Relaxed structures: F-43m GaN(110) on Fdd2 Ba3P4(100)

4 cells of GaN(110) on 1 of Ba3P4(100), with [1-10] along [001]; the film is strained by +1.3% and −2.8% in the plane and +0.0% along its normal. The learned potential PET-MAD placed the film on the substrate, for up to three pairs of terminations. DFT then relaxed up to 6 Å on each side of the interface, with the rest of the substrate held and the rest of the film rigid, and the same atoms of each slab alone.

The strained slab of F-43m GaN(110) alone (48 Ga and 48 N atoms), relaxed in r2SCAN+rVV10:
96
Lattice="6.1838 0 0 3.0919 9.1085 0 0 0 30.72" pbc="T T F"
N 2.844 3.048 6.604
N 5.936 3.048 6.604
N 2.844 7.602 6.604
N 5.936 7.602 6.604
Ga 4.39 3.993 6.843
Ga 7.482 3.993 6.843
Ga 4.39 8.547 6.843
Ga 7.482 8.547 6.843
N 1.298 0.783 8.214
N 4.39 0.783 8.214
Ga 2.844 1.919 8.171
Ga 5.936 1.919 8.17
N 4.39 5.337 8.214
N 7.482 5.337 8.214
Ga 2.844 6.473 8.171
Ga 5.936 6.473 8.171
N 2.843 3.043 9.8
N 5.935 3.043 9.8
Ga 4.389 4.199 9.821
Ga 7.481 4.199 9.821
N 2.843 7.597 9.8
N 5.935 7.597 9.8
Ga 4.389 8.754 9.821
Ga 7.481 8.754 9.821
N 1.297 0.773 11.391
N 4.389 0.773 11.391
Ga 2.843 1.93 11.384
Ga 5.935 1.93 11.384
N 4.389 5.328 11.391
N 7.481 5.328 11.391
Ga 2.843 6.484 11.384
Ga 5.935 6.484 11.384
N 2.842 3.047 12.973
N 5.934 3.047 12.973
Ga 4.389 4.204 12.973
Ga 7.481 4.204 12.973
N 2.842 7.602 12.973
N 5.934 7.602 12.973
Ga 4.389 8.758 12.973
Ga 7.481 8.758 12.973
N 1.296 0.77 14.562
N 4.388 0.77 14.562
Ga 2.843 1.927 14.563
Ga 5.935 1.927 14.563
N 4.388 5.325 14.562
N 7.48 5.325 14.562
Ga 2.843 6.481 14.563
Ga 5.935 6.481 14.563
N 2.842 3.047 16.152
N 5.934 3.047 16.152
Ga 4.389 4.204 16.152
Ga 7.481 4.204 16.152
N 2.842 7.602 16.152
N 5.934 7.602 16.152
Ga 4.389 8.758 16.152
Ga 7.481 8.758 16.152
N 1.296 0.77 17.741
N 4.388 0.77 17.741
Ga 2.843 1.927 17.741
Ga 5.935 1.927 17.741
N 4.388 5.325 17.741
N 7.48 5.325 17.741
Ga 2.843 6.481 17.741
Ga 5.935 6.481 17.741
N 2.842 3.047 19.331
N 5.934 3.047 19.331
Ga 4.389 4.204 19.331
Ga 7.481 4.204 19.331
N 2.842 7.602 19.331
N 5.934 7.602 19.331
Ga 4.389 8.758 19.331
Ga 7.481 8.758 19.331
N 1.297 0.761 20.922
N 4.389 0.761 20.922
Ga 2.844 1.919 20.894
Ga 5.936 1.919 20.894
N 4.389 5.315 20.922
N 7.481 5.315 20.922
Ga 2.844 6.473 20.894
Ga 5.936 6.473 20.894
N 2.843 3.055 22.502
N 5.935 3.055 22.502
Ga 4.39 4.192 22.549
Ga 7.482 4.192 22.549
N 2.843 7.61 22.502
N 5.935 7.61 22.502
Ga 4.39 8.746 22.549
Ga 7.482 8.746 22.549
Ga 2.846 1.712 23.867
Ga 5.938 1.712 23.867
Ga 2.846 6.267 23.867
Ga 5.938 6.267 23.867
N 1.3 0.77 24.112
N 4.391 0.77 24.112
N 4.391 5.325 24.112
N 7.483 5.325 24.112
